Relaxed structures from a DFT study of the aqueous oxidation of the Si-Ge bond of SiH2F-GeH3 (a cluster model of SiGe) by H2O2; 3 further explicit waters, multistep oxidation

They can include metastable forms and fragments. Learned potentials proposed many of the starting structures.

The reactants' complex (1 F, 1 Ge, 13 H, 5 O and 1 Si atoms, singlet), relaxed in B3LYP-D4 in a continuum of water:
21
pbc="F F F"
F 3.092 2.667 0.025
Si 2.118 1.448 0.602
Ge 1.616 0.155 -1.345
O 0.61 -0.332 1.724
O -0.517 0.199 2.444
O -2.289 -0.921 -1.139
O -0.599 -2.367 0.511
O -1.944 1.315 0.47
H 2.992 0.79 1.596
H 0.999 2.202 1.2
H 2.553 0.572 -2.5
H 0.164 0.38 -1.807
H 1.816 -1.352 -1.091
H 0.217 -1.126 1.25
H -1.039 0.664 1.728
H -3.191 -1.241 -1.299
H -1.905 -0.786 -2.02
H -1.211 -1.926 -0.123
H 0.025 -2.86 -0.044
H -1.411 1.952 -0.029
H -2.1 0.569 -0.154

The products' complex (1 F, 1 Ge, 13 H, 5 O and 1 Si atoms, singlet), relaxed in B3LYP-D4 in a continuum of water:
21
pbc="F F F"
F 2.068 -0.984 -0.729
Si 1.809 0.586 -1.103
Ge -1.029 0.437 -2.595
O 0.544 -1.992 1.606
O 0.222 0.83 -1.299
O -1.194 1.345 1.118
O -2.024 -1.284 0.85
O 0.754 0.447 2.891
H 2.573 0.815 -2.345
H 2.285 1.361 0.055
H -0.285 0.54 -3.932
H -1.515 -0.982 -2.28
H -2.099 1.511 -2.393
H 1.098 -1.899 0.814
H -0.707 1.322 0.27
H -1.838 -0.315 0.929
H -0.504 1.135 1.791
H -0.377 -1.828 1.286
H -2.174 -1.428 -0.097
H 1.619 0.834 2.691
H 0.773 -0.451 2.473

An intermediate (1 F, 1 Ge, 13 H, 5 O and 1 Si atoms, singlet), relaxed in B3LYP-D4 in a continuum of water:
21
pbc="F F F"
F -0.879 -1.281 -3.108
Si -0.411 -1.302 -1.429
Ge -2.477 -0.222 -0.815
O -0.023 -1.279 0.449
O 1.295 -1.852 0.699
O 2.726 0.222 1.999
O 0.266 0.935 1.539
O -0.115 2.757 -0.277
H -0.27 -2.781 -1.404
H 0.817 -0.503 -1.68
H -3.691 -1.027 -1.34
H -2.571 1.172 -1.49
H -2.714 0.012 0.695
H 0.074 -0.007 1.067
H 1.078 -2.647 1.217
H 3.419 0.608 1.441
H 2.463 -0.61 1.549
H 0.141 1.655 0.832
H 1.249 0.875 1.763
H 0.568 2.721 -0.966
H -0.944 2.553 -0.742

An intermediate (1 F, 1 Ge, 13 H, 5 O and 1 Si atoms, singlet), relaxed in B3LYP-D4 in a continuum of water:
21
pbc="F F F"
F 0.268 -4.061 1.978
Si 0.22 -2.525 1.308
Ge 0.59 -1.161 3.236
O 0.205 -0.425 0.196
O -0.943 0.353 0.583
O -0.032 2.15 -2.936
O -0.036 2.735 -0.218
O -0.114 -0.574 -2.407
H -1.141 -2.53 0.734
H 1.32 -2.626 0.324
H 1.323 -1.983 4.321
H -0.744 -0.683 3.846
H 1.444 0.082 2.92
H 0.074 -0.544 -0.799
H -0.646 1.281 0.358
H 0.757 2.43 -3.428
H -0.781 2.509 -3.44
H -0.614 3.492 -0.036
H -0.044 2.63 -1.197
H -0.126 0.375 -2.679
H -0.981 -0.925 -2.665
